Relaxed crystal structures

Na5AsS4F2 (Amm2), relaxed in r2SCAN:
{"group": "Amm2", "cell": {"a": 7.359, "b": 10.749, "c": 6.173}, "sites": [["Na", "2a", 0, 0, 0], ["Na", "8f", 0.2128, 0.2156, 0.379], ["As", "2b", 0.5, 0, 0.8615], ["S", "4c", 0.2519, 0, 0.6681], ["S", "4e", 0.5, 0.1611, 0.0727], ["F", "4d", 0, 0.1943, 0.1178]]}

Na3AsS3 (P213), relaxed in r2SCAN:
{"group": "P2_13", "cell": {"a": 8.534}, "sites": [["As", "4a", 0.2778, 0.2778, 0.2778], ["Na", "4a", 0.0613, 0.0613, 0.0613], ["Na", "4a", 0.5684, 0.5684, 0.5684], ["Na", "4a", 0.8311, 0.8311, 0.8311], ["S", "12b", 0.0256, 0.2514, 0.3552]]}

AsF3 (Pna21), relaxed in r2SCAN:
{"group": "Pna2_1", "cell": {"a": 7.095, "b": 4.929, "c": 7.687}, "sites": [["As", "4a", 0.4224, 0.9897, 0.169], ["F", "4a", 0.5171, 0.671, 0.2143], ["F", "4a", 0.6333, 0.1126, 0.0827], ["F", "4a", 0.3432, 0.8949, 0.9627]]}

NaAs3F10 (P63), relaxed in r2SCAN:
{"group": "P6_3", "cell": {"a": 8.156, "c": 7.516}, "sites": [["Na", "2b", "1/3", "2/3", 0.462], ["As", "6c", 0.8947, 0.2448, 0.5626], ["F", "6c", 0.2169, 0.4009, 0.2843], ["F", "6c", 0.097, 0.2339, 0.6342], ["F", "6c", 0.0337, 0.4943, 0.579], ["F", "2b", "2/3", "1/3", 0.5337]]}

Na3AsS4 (Pmn21), relaxed in r2SCAN:
{"group": "Pmn2_1", "cell": {"a": 8.608, "b": 7.41, "c": 6.784}, "sites": [["Na", "4b", 0.2394, 0.3136, 0.986], ["Na", "2a", 0, 0.1467, 0.4728], ["As", "2a", 0, 0.813, -0.0083], ["S", "4b", 0.2079, 0.675, 0.8892], ["S", "2a", 0, 0.0885, 0.8831], ["S", "2a", 0, 0.8087, 0.3107]]}

Na3AsS4 (P63mc), relaxed in r2SCAN:
{"group": "P6_3mc", "cell": {"a": 8.464, "c": 7.024}, "sites": [["Na", "6c", 0.1769, 0.8231, 0], ["As", "2b", "1/3", "2/3", 0.4971], ["S", "2b", "1/3", "2/3", 0.803], ["S", "6c", 0.1929, 0.8071, 0.3945]]}

Na3AsS4 (I-42m), relaxed in r2SCAN:
{"group": "I-42m", "cell": {"a": 6.267, "c": 10.946}, "sites": [["Na", "2a", 0, 0, 0], ["Na", "4d", 0, 0.5, 0.25], ["As", "2b", 0, 0, 0.5], ["S", "8i", 0.202, 0.202, 0.3876]]}

Na3AsS4 (P-421c), relaxed in r2SCAN:
{"group": "P-42_1c", "cell": {"a": 7.007, "c": 7.178}, "sites": [["Na", "4d", 0, 0.5, 0.4234], ["Na", "2a", 0, 0, 0], ["As", "2b", 0, 0, 0.5], ["S", "8e", 0.3011, 0.3399, 0.1731]]}

Na3AsS4 (R3c), relaxed in r2SCAN:
{"group": "R3c", "cell": {"a": 10.053, "c": 12.048}, "sites": [["As", "6a", 0, 0, 0], ["S", "6a", 0, 0, 0.1801], ["S", "18b", 0.2355, 0.1362, 0.9399], ["Na", "18b", 0.3297, 0.1296, 0.1707]]}

Na3AsS3 (R3c), relaxed in r2SCAN:
{"group": "R3c", "cell": {"a": 11.316, "c": 8.379}, "sites": [["As", "6a", 0, 0, 0], ["S", "18b", 0.201, 0.1551, 0.8878], ["Na", "18b", 0.4027, 0.125, 0.0546]]}

Na3AsS4 (Cmc21), relaxed in r2SCAN:
{"group": "Cmc2_1", "cell": {"a": 10.641, "b": 11.054, "c": 7.097}, "sites": [["As", "4a", 0, 0.2736, 0], ["S", "4a", 0, 0.0875, 0.9214], ["S", "8b", 0.1667, 0.3664, 0.886], ["S", "4a", 0, 0.3005, 0.3017], ["Na", "8b", 0.2325, 0.1306, 0.7526], ["Na", "4a", 0, 0.5433, 0.1082]]}

Na3AsS4 (Pmn21), relaxed in r2SCAN:
{"group": "Pmn2_1", "cell": {"a": 8.18, "b": 6.767, "c": 6.905}, "sites": [["Na", "2a", 0, 0.1124, 0], ["Na", "4b", 0.2349, 0.3284, 0.443], ["As", "2a", 0, 0.7485, 0.3594], ["S", "2a", 0, 0.4881, 0.1695], ["S", "2a", 0, 0.6337, 0.652], ["S", "4b", 0.2117, 0.9205, 0.2745]]}

Na3AsS4 (Pmn21), relaxed in PBEsol:
{"group": "Pmn2_1", "cell": {"a": 8.224, "b": 6.719, "c": 6.808}, "sites": [["Na", "2a", 0, 0.1096, 0], ["Na", "4b", 0.233, 0.3305, 0.4551], ["As", "2a", 0, 0.7534, 0.3708], ["S", "2a", 0, 0.4885, 0.1803], ["S", "2a", 0, 0.6404, 0.6704], ["S", "4b", 0.2106, 0.9267, 0.2817]]}

NaAsF4 (C2), relaxed in PBEsol:
{"group": "C2", "cell": {"a": 10.851, "b": 5.889, "c": 5.787, "beta": 145.22}, "sites": [["As", "2a", 0, 0, 0], ["Na", "2b", 0, 0.3123, 0.5], ["F", "4c", 0.8383, 0.2069, 0.6039], ["F", "4c", 0.1948, 0.0455, 0.0408]]}

Na6As2S7 (R3), relaxed in r2SCAN:
{"group": "R3", "cell": {"a": 10.442, "c": 10.9}, "sites": [["As", "3a", 0, 0, 0], ["As", "3a", 0, 0, 0.5577], ["S", "3a", 0, 0, 0.1978], ["S", "9b", 0.2256, 0.1439, 0.9352], ["S", "9b", 0.2255, 0.0861, 0.4704], ["Na", "9b", 0.3154, 0.1034, 0.1958], ["Na", "9b", 0.3565, 0.2289, 0.6922]]}

Na3AsS4 (P-421c), relaxed in PBEsol:
{"group": "P-42_1c", "cell": {"a": 6.972, "c": 7.069}, "sites": [["Na", "4d", 0, 0.5, 0.4385], ["Na", "2a", 0, 0, 0], ["As", "2b", 0, 0, 0.5], ["S", "8e", 0.303, 0.3344, 0.177]]}
